Relaxed structures: amorphous Ti30Nb26Ta24Hf20 oxide

A learned potential made each cell by melting and quenching, and DFT then relaxed it at 0 K.

A cell of the glass, with its volume free (Hf6Nb8O70Ta8Ti9), relaxed in r2SCAN+rVV10:
101
Lattice="10.8429 0 0 0 10.8429 0 0 0 10.8429" pbc="T T T"
O 7.271 2.995 0.348
O 9.78 9.253 0.438
O 7.725 0.153 0.467
Nb 0.293 4.908 0.648
O 3.342 8.244 0.602
Nb 0.63 10.489 0.599
Hf 5.404 3.856 0.74
O 4.359 0.242 0.81
O 3.213 2.811 0.942
Ta 8.569 1.672 1.028
Ti 4.72 9.372 1.117
O 4.215 5.457 1.225
O 10.146 6.466 1.172
O 10.288 0.893 1.326
O 7.883 7.901 1.295
Ti 2.908 6.543 1.513
O 6.664 5.138 1.894
O 0.758 8.777 1.865
O 1.922 0.122 1.95
O 10.674 3.722 1.974
O 5.401 2.468 2.238
O 1.605 5.358 2.184
Ta 9.741 8.022 2.2
Hf 3.652 1.366 2.314
O 5.506 8.078 2.36
Ti 6.848 6.721 2.521
O 8.085 2.219 2.806
Ti 2.132 9.3 3.003
O 3.93 9.849 3.055
O 6.672 0.001 3.16
O 8.949 9.494 3.16
O 2.822 7.531 3.291
O 8.5 6.84 3.379
O 2.759 2.876 3.623
Hf 1.175 4.05 3.648
Ta 6.501 1.827 3.828
O 10.742 7.321 3.955
Ti 4.707 8.345 4.153
O 4.466 1.222 4.312
O 5.795 6.629 4.31
O 1.375 1.106 4.59
O 1.466 9.384 4.631
Nb 7.809 10.135 4.618
O 6.188 3.566 4.762
O 10.407 3.568 4.764
O 1.951 5.451 4.923
O 5.709 9.431 5.209
Nb 9.229 6.989 5.285
O 9.42 10.822 5.271
O 7.155 1.024 5.398
Ta 2.968 1.752 5.411
O 8.049 5.534 5.437
Hf 1.558 7.333 5.355
O 8.056 8.47 5.549
Ta 6.162 5.207 5.582
O 3.575 8.217 5.659
Hf 0.417 10.728 5.883
O 1.893 3.248 6.186
O 4.305 5.194 6.202
O 10.626 5.974 6.195
O 10.688 8.537 6.25
Ta 10.62 3.392 6.589
O 2.495 0.325 6.683
O 4.392 2.443 6.73
O 10.703 1.639 6.958
Ti 4.767 9.229 6.957
Nb 2.705 4.867 7.105
O 2.232 6.726 7.397
O 6.511 5.314 7.478
O 8.973 7.119 7.544
O 5.773 7.949 7.532
O 9.082 4.058 7.628
O 5.447 10.813 7.773
O 0.713 4.568 7.906
O 0.426 10.192 7.928
Ta 10.057 8.647 8.095
Nb 5.223 1.77 8.23
Ti 10.105 5.711 8.205
O 3.306 9.201 8.318
O 6.998 2.493 8.363
O 3.113 4.104 8.69
Ti 2.148 10.675 8.663
O 3.34 1.236 8.895
Nb 6.07 6.501 8.889
O 8.651 9.61 8.889
O 0.23 7.309 8.96
O 4.302 6.694 9.386
Hf 2.442 7.593 9.415
Ta 8.087 3.641 9.458
O 7.498 7.412 9.652
O 4.846 2.78 9.902
O 9.542 5.047 9.892
O 6.57 4.9 9.973
O 1.503 9.349 10.029
Ti 2.682 2.673 10.061
O 1.367 0.941 10.182
O 9.307 2.38 10.162
O 1.152 3.651 10.349
Nb 7.831 9.104 10.596
O 5.95 9.196 10.639
O 1.812 6.259 10.801

A cell of the glass, with its volume free (Hf6Nb9O70Ta7Ti9), relaxed in r2SCAN+rVV10:
101
Lattice="11.0168 0 0 0 11.0168 0 0 0 11.0168" pbc="T T T"
O 8.34 10.76 0.025
Nb 5.188 6.158 0.13
O 9.64 3.334 0.327
O 1.534 3.668 0.26
Ti 8.906 1.659 0.379
O 10.722 1.057 0.586
Ta 9.526 6.647 0.707
O 0.206 9.457 0.665
O 5.363 4.325 0.833
O 5.148 1.124 0.882
O 0.323 6.385 0.987
O 8.636 8.281 1.138
O 2.028 0.99 1.26
O 3.81 9.874 1.313
Ti 5.919 2.808 1.434
Ti 5.076 8.645 1.661
O 6.405 6.638 1.813
O 6.405 9.888 1.839
Ti 8.179 9.868 1.805
Nb 3.75 0.611 1.946
O 3.838 7.004 1.905
Ti 0.487 10.774 1.94
O 8.144 1.462 2.122
O 8.888 5.744 2.249
O 4.247 2.605 2.579
O 7.17 3.66 2.609
O 1.673 9.558 2.638
O 9.837 10.547 2.71
Nb 7.164 5.613 3.155
O 5.219 5.131 3.695
O 5.2 8.227 3.745
O 8.008 9.36 3.715
O 3.679 0.03 3.804
Nb 8.386 2.5 3.789
O 2.736 5.124 3.821
Ta 3.669 6.795 3.79
O 10.237 2.578 3.923
O 0.877 0.424 3.966
Nb 3.98 3.669 4.177
Ti 2.194 10.101 4.264
O 2.352 2.519 4.353
O 5.704 2.358 4.571
O 7.364 6.765 4.602
O 2.416 8.05 4.553
O 8.047 4.142 4.848
Hf 9.544 10.277 4.751
O 8.115 1.038 4.893
Ta 6.674 8.64 5.012
O 10.952 8.861 4.958
Nb 0.738 2.121 5.145
O 6.085 10.444 5.316
O 4.309 6.564 5.595
Nb 6.077 1.207 5.926
O 0.671 3.928 5.858
O 10.461 0.69 6.036
O 4.01 3.804 6.114
Ti 1.135 8.13 6.1
O 8.53 9.095 6.116
O 1.883 9.943 6.234
O 10.662 6.785 6.712
O 6.095 8.164 6.705
O 4.492 1.184 6.845
Hf 7.782 4.622 6.821
O 2.037 6.504 6.77
O 1.662 1.601 6.879
O 7.093 2.57 6.979
O 5.919 5.354 7.242
Ta 3.947 5.689 7.162
Ta 0.609 5.175 7.267
O 9.756 4.36 7.47
O 8.106 6.537 7.549
Hf 0.576 10.943 7.536
Hf 3.315 2.516 7.806
Hf 9.334 8.133 7.75
O 0.432 8.838 7.827
O 2.49 4.451 7.987
Ti 6.36 7.131 8.225
O 9.586 10.318 8.341
O 4.439 7.028 8.35
O 6.707 0.473 8.532
O 7.728 4.023 8.847
O 5.024 3.035 8.85
O 7.55 8.683 8.875
Nb 6.711 2.352 9.027
O 0.164 2.568 9.141
O 0.323 5.179 9.208
Ti 8.027 10.409 9.247
O 8.821 1.875 9.442
Nb 9.587 3.809 9.478
O 1.107 10.79 9.478
O 2.787 1.764 9.562
O 6.443 6.087 9.841
O 10.026 7.887 9.793
Ta 0.608 8.927 9.956
O 1.872 7.616 10.06
O 9.037 5.524 10.356
O 3.576 5.568 10.459
Ta 1.236 1.975 10.586
Hf 1.634 5.622 10.686
O 7.001 2.435 10.939
O 5.254 8.089 10.994

A cell of the glass, with its volume free (Hf7Nb7O69Ta7Ti10), relaxed in r2SCAN+rVV10:
100
Lattice="10.9135 0 0 0 10.9135 0 0 0 10.9135" pbc="T T T"
O 10.328 5.321 0.24
O 4.557 1.422 0.283
Nb 6.091 0.38 0.472
Hf 0.711 3.72 0.576
Ta 6.601 7.901 0.56
O 0.249 7.881 0.65
O 2.59 2.886 0.86
O 3.229 5.52 1.011
O 10.205 2.317 1.124
O 7.41 9.518 1.223
O 4.901 7.962 1.327
O 8.125 4.062 1.414
Ti 8.768 5.755 1.402
O 9.955 10.512 1.43
O 7.537 1.061 1.706
Hf 0.89 9.486 1.689
O 7.162 6.582 1.774
O 2.695 10.496 1.824
Ta 3.499 1.52 1.954
O 5.06 10.782 2.129
O 2.366 7.952 2.304
Ti 3.934 9.136 2.316
O 1.065 4.738 2.351
Ti 8.36 2.61 2.484
O 4.591 2.997 2.575
Ti 2.51 6.099 2.592
Ta 8.41 10.358 2.725
O 1.814 1.697 3.102
O 9.601 6.067 3.07
O 8.968 8.764 3.458
O 9.19 0.939 3.611
O 3.942 5.788 3.628
O 6.961 2.718 3.745
O 9.507 3.349 3.711
O 0.733 9.699 3.667
O 4.039 1.16 3.965
O 4.398 8.997 4.043
O 6.891 10.497 4.049
Hf 0.002 4.718 4.135
Ta 5.222 2.891 4.4
O 1.68 5.841 4.538
O 7.06 6.84 4.794
Hf 9.079 7.281 4.782
Nb 5.195 10.552 4.805
O 3.207 3.371 4.92
Nb 2.107 1.595 4.951
O 0.611 3.037 5.154
Ti 3.233 5.208 5.249
Hf 9.75 1.881 5.265
O 5.381 4.512 5.443
O 10.873 7.956 5.365
Ti 1.087 9.663 5.409
O 2.706 10.637 5.438
O 0.458 0.621 5.485
O 9.789 5.484 5.702
O 5.256 1.612 5.906
Nb 6.09 6.227 6.191
O 8.531 3.111 6.29
O 4.089 6.515 6.399
O 5.472 9.919 6.44
O 8.824 0.4 6.453
O 1.856 7.999 6.698
O 8.864 8.137 6.74
O 2.547 2.058 7.052
O 2.258 4.921 7.191
O 0.06 9.696 7.197
O 6.184 7.719 7.297
Ti 10.898 7.783 7.325
Ta 9.182 4.415 7.445
O 7.436 5.573 7.381
Ti 4.472 1.905 7.705
O 10.806 3.464 7.689
Nb 9.164 10.165 7.806
Ta 2.851 6.943 7.986
O 5.91 3.023 8.09
Nb 1.722 3.411 8.231
O 9.8 6.167 8.262
Hf 5.442 9.361 8.426
O 4.739 0.388 8.457
Hf 7.995 7.348 8.528
O 7.541 9.466 8.547
O 3.724 8.41 8.657
O 1.139 7.044 8.895
O 9.864 8.445 9.009
O 3.51 2.981 9.092
O 8.442 3.887 9.139
O 3.896 5.766 9.218
O 9.503 0.417 9.261
Ti 6.827 3.182 9.587
O 6.273 7.388 9.699
O 0.668 2.225 9.869
O 1.691 4.517 9.86
O 7.04 1.471 10.13
Ti 10.55 6.999 10.188
O 5.655 9.742 10.445
Nb 3.792 4.423 10.495
Ta 10.575 0.864 10.743
O 5.631 4.116 10.677
O 8.576 7.034 10.67
O 1.046 10.597 10.843

A cell of the glass, with its volume free (Hf6Nb8O70Ta8Ti9), relaxed in r2SCAN+rVV10:
101
Lattice="11.0561 0 0 0 11.0561 0 0 0 11.0561" pbc="T T T"
Hf 0.465 3.686 0.129
Ta 3.547 4.416 0.133
O 10.572 5.944 0.165
O 7.786 6.838 0.244
O 9.514 3.544 0.296
O 7.763 9.425 0.267
O 2.917 8.064 0.822
O 6.077 1.124 0.957
O 2.137 0.085 1.069
Ta 0.025 7.475 1.1
Ti 7.555 0.106 1.164
O 2.255 3.204 1.193
O 5.207 3.711 1.309
O 0.117 2.002 1.515
O 5.676 8.139 1.597
Ti 7.612 8.029 1.736
O 3.101 5.563 1.758
O 9.57 8.157 1.768
O 8.653 1.191 2.121
Nb 4.16 7.283 2.138
O 7.901 4.037 2.223
Nb 9.513 2.863 2.276
O 10.962 4.385 2.295
Ta 1.889 1.578 2.412
O 0.978 7.024 2.67
O 7.356 9.872 2.72
Ta 6.156 4.239 2.849
O 3.738 1.216 2.904
O 5.275 5.907 2.898
Hf 1.662 4.79 3.038
O 7.729 7.106 3.345
O 3.394 8.088 3.61
O 1.008 0.588 3.741
O 1.976 3.011 3.74
O 5.581 2.906 4.048
O 9.432 2.709 4.147
O 10.984 9.238 4.15
Ti 4.535 1.307 4.503
Ti 6.947 9.977 4.475
Hf 1.355 7.776 4.609
O 5.106 10.597 4.633
O 6.808 5.019 4.683
O 1.587 5.697 4.783
O 7.543 0.535 4.967
O 5.938 8.253 5.024
Nb 7.323 6.834 5.24
O 2.191 9.674 5.308
O 8.246 8.883 5.417
O 10.165 0.29 5.511
O 2.977 0.996 5.477
Nb 1.071 0.187 5.597
O 4.006 4.753 5.635
Hf 4.1 8.92 5.593
Ti 10.052 9.202 5.621
Ta 8.81 1.822 5.782
O 2.85 7.369 6.037
O 10.888 7.584 6.003
O 7.415 3.026 6.23
Ta 5.785 4.045 6.167
O 4.823 2.287 6.299
O 8.77 6.334 6.266
Ti 2.593 5.517 6.474
O 10.126 2.896 6.706
O 6.078 6.154 6.724
O 1.185 1.538 6.982
O 0.271 9.876 7.043
Ti 3.146 1.97 7.14
O 0.656 5.292 7.134
O 4.608 9.503 7.339
O 2.396 3.67 7.47
O 8.559 0.909 7.559
Ti 10.171 6.33 7.635
Ta 0.427 3.44 7.853
O 5.56 4.179 8.076
O 3.466 6.199 8.071
O 3.567 0.883 8.415
Ta 5.197 6.021 8.571
O 0.081 7.513 8.607
O 10.082 4.663 8.802
O 8.569 6.638 8.902
Nb 0.238 9.399 8.895
O 7.001 9.949 8.926
Hf 5.055 10.63 8.852
O 9.219 9.113 8.963
Nb 8.617 0.012 9.13
O 6.093 1.343 9.111
O 6.055 7.63 9.128
O 2.095 9.766 9.209
O 0.565 2.613 9.522
O 10.527 11.053 9.47
Ti 7.693 8.177 9.718
O 4.227 2.913 10.205
O 7.132 3.94 10.266
O 1.95 4.852 10.334
Hf 8.728 5.181 10.366
O 4.736 5.69 10.439
O 8.192 1.006 10.649
Nb 6.036 2.446 10.567
O 4.381 10.065 10.622
O 0.571 8.881 11
Nb 2.605 9.723 11.045

A cell of the glass, with its volume free (Hf6Nb8O70Ta8Ti9), relaxed in r2SCAN+rVV10:
101
Lattice="11.0397 0 0 0 11.0397 0 0 0 11.0397" pbc="T T T"
Ti 2.031 6.858 0.02
Ti 7.747 1.065 0.073
O 0.197 0.155 0.223
O 6.272 2.552 0.442
O 1.887 5.042 0.45
O 9.129 2.253 0.484
Ti 1.796 0.659 0.579
O 1.833 2.522 0.623
O 4.137 0.696 0.989
O 5.639 5.163 1.06
Hf 5.471 7.159 1.083
O 10.184 8.614 1.099
Ta 9.713 4.016 1.424
O 4.338 9.18 1.429
O 1.882 7.596 1.571
O 7.227 0.488 1.708
O 9.566 5.918 1.662
O 7.35 7.536 1.912
Nb 5.361 1.941 2.044
Ti 2.186 3.877 2.144
O 4.039 3.148 2.182
Ta 9.243 7.637 2.331
O 1.901 10.903 2.258
O 0.219 3.776 2.414
O 8.554 3.541 2.835
O 2.404 5.468 2.933
Ta 3.475 10.259 2.943
O 4.996 7.072 3.02
O 5.162 0.165 3.102
O 8.986 9.842 3.219
Nb 1.792 7.158 3.536
O 6.516 2.162 3.609
O 10.931 7.465 3.62
Hf 7.111 10.958 3.709
O 2.142 2.96 3.816
O 2.917 8.694 3.778
O 10.968 1.199 3.891
O 6.494 4.969 3.988
Nb 6.517 6.888 4.078
O 8.543 7.215 4.157
O 6.599 9.067 4.269
Ti 10.046 10.766 4.379
Nb 7.695 3.615 4.562
O 3.23 0.159 4.668
Nb 0.676 2.678 4.858
O 8.524 0.486 5.114
O 9.748 3.321 5.157
O 2.136 6.629 5.245
O 10.814 9.494 5.405
Ti 9.82 7.944 5.478
O 6.019 11.037 5.647
O 8.277 5.191 5.715
O 6.002 7.218 5.78
O 7.274 2.689 6.148
O 0.746 4.394 6.053
O 1.376 1.715 6.238
Ta 4.021 0.016 6.337
O 8.39 8.606 6.289
Ta 6.502 9.158 6.267
Nb 9.905 4.819 6.511
O 10.537 6.637 6.555
O 4.556 9.285 6.643
O 3.371 4.165 6.867
Hf 8.132 1.193 7.135
Hf 2.115 5.852 7.07
O 10.1 1.096 7.223
O 4.611 1.483 7.402
O 2.463 10.78 7.445
O 1.913 7.864 7.639
O 7.34 10.473 7.705
Ti 0.777 1.015 7.91
O 3.983 6.338 7.877
O 9.4 4.149 8.147
O 6.413 8.185 8.087
Nb 4.068 3.146 8.192
Ti 2.049 9.283 8.619
O 2.315 2.222 8.707
O 0.412 10.345 8.695
O 5.835 3.659 8.825
O 1.291 5.128 8.792
Nb 4.955 7.337 8.98
O 8.136 1.858 9.132
O 3.972 9.066 9.218
O 0.082 2.278 9.266
O 9.111 8.412 9.406
Hf 7.465 9.407 9.441
Ti 9.469 3.067 9.65
O 3.541 3.908 9.897
O 6.178 6.204 9.886
Ta 1.55 3.647 9.967
O 1.166 8.268 10.116
O 6.087 0.074 10.174
O 2.699 10.708 10.305
Hf 10.495 9.482 10.363
Ta 6.351 4.358 10.541
O 8.696 10.644 10.545
O 8.189 4.393 10.716
O 3.843 6.981 10.748
O 5.982 8.64 10.677
O 10.72 4.112 10.76
Ta 4.552 10.204 10.809

A cell of the glass, with its volume free (Hf6Nb9O72Ta7Ti10), relaxed in r2SCAN+rVV10:
104
Lattice="11.2102 0 0 0 11.2102 0 0 0 11.2102" pbc="T T T"
O 2.658 7.18 0.032
O 3.415 3.488 0.055
Nb 3.535 5.299 0.066
O 6.817 1.825 0.29
O 6.448 10.279 0.515
O 7.342 6.934 0.824
O 3.362 10.18 0.789
O 0.654 0.09 1.048
O 6.944 4.559 1.076
O 10.937 6.6 1.106
Ta 10.303 1.525 1.154
Ti 2.477 8.506 1.365
Hf 6.384 8.548 1.64
O 4.235 5.442 1.771
O 9.045 2.676 1.854
Hf 6.926 2.748 2.006
O 8.244 8.967 2.215
O 4.265 8.357 2.35
O 4.989 2.537 2.498
Ti 7.559 5.827 2.453
O 1.024 8.851 2.458
O 9.71 0.036 2.599
O 2.259 6.749 2.706
O 0.41 1.784 2.794
Nb 0.374 6.642 2.839
Hf 0.525 10.771 3.047
O 9.15 6.31 3.148
Ti 4.192 6.724 3.133
O 6.168 6.866 3.126
O 0.4 4.766 3.279
O 7.544 4.223 3.493
O 6.583 10.221 3.699
Ta 8.681 9.958 3.75
O 7.257 1.756 3.862
O 2.509 2.967 3.971
O 2.165 0.035 4.085
Ti 4.303 2.672 4.099
Ta 0.655 3.121 4.148
O 10.573 9.777 4.371
O 11.016 7.237 4.534
O 10.115 2.211 4.721
O 4.971 4.289 4.728
Nb 8.513 3.075 4.828
O 8.534 8.372 4.848
Ti 6.463 0.33 4.921
O 4.041 6.752 4.982
O 4.791 1.169 5.057
Ta 9.134 6.575 5.236
O 9.492 4.642 5.269
O 1.884 8.758 5.319
O 8.333 11.174 5.359
O 7.301 6.067 5.694
Ti 2.403 10.565 5.725
Nb 5.542 5.639 5.968
O 0.913 3.316 6.053
Hf 11.099 8.73 6.117
O 0.615 10.767 6.342
O 7.566 2.756 6.43
O 3.911 9.652 6.513
Hf 3.1 7.698 6.639
O 2.008 5.931 6.724
O 10.057 7.042 6.761
O 6.39 11.068 6.844
O 9.563 9.609 7.147
O 5.072 7.094 7.192
O 2.653 0.537 7.272
O 5.587 4.499 7.375
Nb 8.442 10.988 7.474
Nb 1.342 4.43 7.593
O 9.961 0.975 7.659
O 1.317 8.523 7.693
Nb 0.628 0.73 7.922
Hf 4.576 11.086 7.886
O 4.958 1.944 7.956
Nb 6.502 2.854 8.06
O 1.008 2.47 8.554
O 11.148 4.915 8.718
O 7.605 1.455 8.821
O 3.301 7.353 8.795
O 5.301 9.233 8.806
O 2.646 4.255 8.901
Ti 5.346 7.456 9.102
O 7.935 10.226 9.123
O 7.08 6.875 9.216
O 0.645 10.851 9.368
O 6.959 3.943 9.548
Nb 1.854 8.338 9.501
O 3.076 9.983 9.507
O 0.161 7.355 9.715
O 5.39 0.244 9.789
Ti 1.809 2.994 10.293
O 5.086 5.739 10.285
O 2.556 1.339 10.41
Ta 7.384 0.346 10.494
Ta 7.257 5.52 10.544
Ta 10.992 5.761 10.505
O 9.146 5.311 10.605
Ti 4.763 9.929 10.63
Ti 1.881 10.986 10.937
O 1.411 4.9 11.051
O 5.248 8.202 11.055
O 9.176 0.565 11.154
O 0.161 2.592 11.203
O 1.287 9.116 11.177
